Relaxed structures from a DFT study of these cases:
- a C dangling bond (backed by three Si) with added F near the interface of SiO2 on the polar faces of 4H-SiC
- a C dangling bond (backed by three Si) near the interface of SiO2 on the polar faces of 4H-SiC

They can include metastable forms and reference structures, such as a clean host or a free molecule. Learned potentials proposed many of the starting structures, and made any amorphous part.

A periodic cell (C91H7O63Si120, charge +1), relaxed in HSE06:
281
Lattice="11.0972 0 0 -0.4268 11.089 0 -0.8096 0.6209 25.9901" pbc="T T T"
C 4.063 4.641 0.502
C 4.939 1.64 0.637
C 3.169 7.631 0.625
C 7.973 1.066 0.72
C 0.97 5.307 0.722
C 6.167 6.865 0.694
C 8.285 9.029 0.706
C 10.852 0.117 0.769
C 1.887 2.388 0.763
C 10.018 3.061 0.794
C 7.037 3.894 0.773
C 9.188 6.073 0.805
C 0.189 8.292 0.804
C 2.313 10.566 0.766
C 5.326 9.824 1.084
Si 3.623 2.91 1.233
Si 2.75 5.848 1.173
Si 5.739 5.125 1.29
Si 4.866 8.023 1.335
Si 7.108 10.353 1.263
Si 1.453 0.673 1.389
Si 6.599 2.184 1.351
Si 0.61 3.587 1.392
Si 8.742 4.325 1.394
Si -0.223 6.588 1.441
Si 7.863 7.322 1.357
Si 1.895 8.822 1.352
Si 9.996 9.503 1.382
Si 3.989 11.097 1.37
Si 9.646 1.379 1.503
C 2.751 5.846 3.121
C 6.597 2.153 3.231
C 3.623 2.902 3.157
C 5.731 5.113 3.188
C 7.878 7.321 3.233
C 4.883 8.084 3.227
C 1.907 8.808 3.233
C 7.023 10.311 3.198
C 1.468 0.672 3.262
C 9.604 1.392 3.332
C 0.62 3.613 3.265
C 8.737 4.36 3.262
C -0.22 6.575 3.29
C 10.003 9.522 3.258
C 4.041 11.035 3.257
Si 5.311 3.389 3.844
Si 2.341 4.128 3.825
Si 4.445 6.325 3.825
Si 6.602 8.566 3.846
Si 6.175 0.442 3.872
Si 3.173 1.195 3.862
Si 0.212 1.902 3.928
Si 8.301 2.639 3.894
Si 10.447 4.847 3.897
Si 7.441 5.595 3.858
Si 1.497 7.073 3.856
Si 9.586 7.804 3.893
Si 3.599 9.307 3.877
Si 0.621 10.029 3.887
Si 8.745 10.757 3.901
C 5.315 3.383 5.737
C 2.346 4.127 5.729
C 7.444 5.598 5.741
C 4.455 6.347 5.721
C 1.495 7.075 5.744
C 6.591 8.567 5.733
C 6.171 0.419 5.753
C 3.187 1.174 5.756
C 0.202 1.899 5.793
C 8.297 2.634 5.766
C 10.445 4.851 5.768
C 9.586 7.808 5.768
C 3.609 9.306 5.759
C 0.622 10.031 5.772
C 8.723 10.755 5.774
Si 1.481 0.669 6.407
Si 9.579 1.4 6.388
Si 6.588 2.142 6.381
Si 3.616 2.897 6.389
Si 0.642 3.631 6.384
Si 8.73 4.363 6.375
Si 5.733 5.112 6.361
Si 2.762 5.846 6.385
Si -0.214 6.579 6.374
Si 7.867 7.327 6.366
Si 4.886 8.068 6.375
Si 1.906 8.798 6.394
Si 10.012 9.53 6.402
Si 7.016 10.279 6.401
Si 4.038 11.029 6.396
C 8.732 4.359 8.245
C 5.726 5.115 8.237
C -0.21 6.584 8.242
C 7.862 7.335 8.233
C 1.481 0.672 8.288
C 9.577 1.392 8.252
C 6.581 2.128 8.255
C 3.615 2.887 8.28
C 0.647 3.63 8.254
C 2.761 5.844 8.274
C 4.887 8.066 8.261
C 1.909 8.799 8.276
C 10.012 9.538 8.278
C 7.015 10.282 8.283
C 4.036 11.023 8.283
Si 10.042 3.108 8.849
Si 6.992 3.86 8.835
Si 9.164 6.117 8.825
Si 7.875 0.92 8.918
Si 4.883 1.654 8.943
Si 1.911 2.404 8.927
Si 4.035 4.61 8.918
Si 1.054 5.348 8.912
Si 6.165 6.833 8.89
Si 3.189 7.567 8.918
Si 0.199 8.302 8.903
Si 8.297 9.048 8.905
Si 5.309 9.786 8.925
Si 2.333 10.525 8.918
Si -0.663 11.268 8.909
C 10.053 3.094 10.704
C 6.983 3.849 10.68
C 9.163 6.122 10.667
C 7.878 0.924 10.822
C 1.908 2.411 10.825
C 4.038 4.61 10.818
C 1.052 5.343 10.815
C 6.166 6.831 10.78
C 3.193 7.568 10.817
C 0.194 8.296 10.786
C 8.295 9.047 10.793
C 5.309 9.785 10.822
C 2.328 10.525 10.8
C -0.668 11.276 10.794
C 4.88 1.651 10.864
Si 8.732 4.355 11.09
Si 1.472 0.677 11.408
Si 5.771 5.093 11.388
Si -0.257 6.561 11.396
Si 7.882 7.299 11.387
Si 1.897 8.8 11.419
Si 10.014 9.544 11.395
Si 7.02 10.281 11.441
Si 9.587 1.426 11.456
Si 6.606 2.165 11.452
Si 3.601 2.902 11.501
Si 0.603 3.622 11.458
Si 2.765 5.843 11.454
Si 4.901 8.06 11.465
Si 4.022 10.998 11.482
C 8.739 4.336 12.811
C 1.475 0.678 13.261
C 5.817 5.08 13.264
C -0.285 6.53 13.292
C 7.901 7.267 13.276
C 1.878 8.795 13.289
C 10.016 9.557 13.26
C 7.018 10.28 13.326
C 9.582 1.451 13.426
C 6.62 2.177 13.378
C 0.562 3.624 13.405
C 2.784 5.857 13.354
C 4.919 8.053 13.401
C 4.019 10.979 13.401
C 3.581 2.921 13.456
Si 10.193 4.791 13.841
Si 7.638 5.435 13.788
Si 9.596 7.812 13.841
Si 8.355 2.88 13.871
Si 4.555 6.295 13.921
Si 1.42 7.07 13.892
Si 0.618 10.045 13.882
Si 8.728 10.773 13.928
Si 6.168 0.43 13.968
Si 3.16 1.147 13.96
Si 0.223 1.871 13.994
Si 5.348 3.414 13.958
Si 2.244 4.196 14.04
Si 6.664 8.524 13.957
Si 3.555 9.211 14.034
C 8.719 4.405 15.128
H 1.26 7.14 15.339
O 4.791 6.155 15.547
O 9.539 7.94 15.469
O 0.672 10.213 15.524
O 6.056 0.45 15.583
O 2.949 1.031 15.587
O 5.509 3.625 15.586
O 6.992 8.557 15.585
O 3.326 8.929 15.649
O 8.735 10.507 15.556
O 0.421 1.653 15.653
O 1.984 4.483 15.653
Si 8.487 8.997 16.122
Si 1.527 0.543 16.216
H 8.701 4.445 16.213
Si 5.177 4.907 16.517
H 10.376 1.738 17.131
Si 2.391 5.128 17.092
O 2.434 6.743 17.086
Si 3.069 8.238 17.111
Si 6.205 0.74 17.152
O 7.431 1.768 17.343
O 3.869 4.561 17.398
O 6.259 5.267 17.654
O 8.748 8.933 17.688
O 4.871 1.439 17.765
O 4.52 8.181 17.804
O 1.224 11.493 17.816
O 6.059 10.393 17.857
O 9.99 1.518 17.988
O 2.07 9.092 18.055
O 1.499 4.579 18.325
Si 8.581 2.145 18.41
O 8.702 3.766 18.526
Si 5.57 9.062 18.64
O 8.938 6.468 18.716
Si 8.382 7.977 18.932
Si 1.476 10.316 18.93
O 6.773 8.065 19.043
Si 4.538 2.207 19.156
Si 5.859 5.029 19.247
O 2.977 2.596 19.289
O 5.466 3.477 19.418
Si 8.675 5.065 19.492
Si 1.871 3.703 19.649
O 0.065 10.024 19.648
H 4.807 5.927 19.716
O 8.132 1.461 19.811
O 4.872 9.558 19.997
O 7.199 5.224 20.135
O 0.514 3.007 20.196
O 2.51 10.644 20.158
O 4.944 1.164 20.316
O 9.047 8.588 20.258
O 9.76 4.844 20.663
Si 4.055 10.756 20.675
Si 10.086 9.691 20.799
O 2.422 4.653 20.876
Si 8.659 1.151 21.297
Si -0.531 3.592 21.296
O 9.241 10.972 21.31
O 9.529 2.449 21.752
O 1.055 6.703 21.763
O -0.237 9.028 22.063
Si 1.642 5.244 22.168
O 4.514 10.655 22.235
O 7.359 0.883 22.262
O 0.4 4.221 22.492
Si 0.2 7.652 22.749
Si 5.604 11.505 23.09
O 9.98 6.814 23.224
O 2.523 5.505 23.509
O 5.211 1.579 23.825
O 1.155 7.959 24.035
O 8.837 4.474 24.122
O 4.12 3.712 24.235
O 9.789 2.05 24.343
O 5.077 6.001 24.312
O 3.944 8.198 24.281
O 6.682 8.263 24.283
O 8.67 10.418 24.341
O 2.604 1.605 24.379
O 2.428 10.148 24.386
O 6.083 10.66 24.397
O -0.005 11.22 24.355
Si 9.597 5.891 24.479
Si 3.675 5.186 24.596
Si 4.069 2.213 24.735
Si 5.326 7.522 24.809
Si 2.45 8.58 24.76
Si 7.294 9.692 24.842
Si 1.496 11.335 24.909
Si 9.63 11.637 24.894
Si 8.815 3.135 25.056
O 7.465 2.143 25.345
O -0.095 5.679 25.305
O 8.554 6.771 25.367
H 0.991 3.018 25.659
H 6.258 4.501 25.669
H -0.638 8.867 25.7
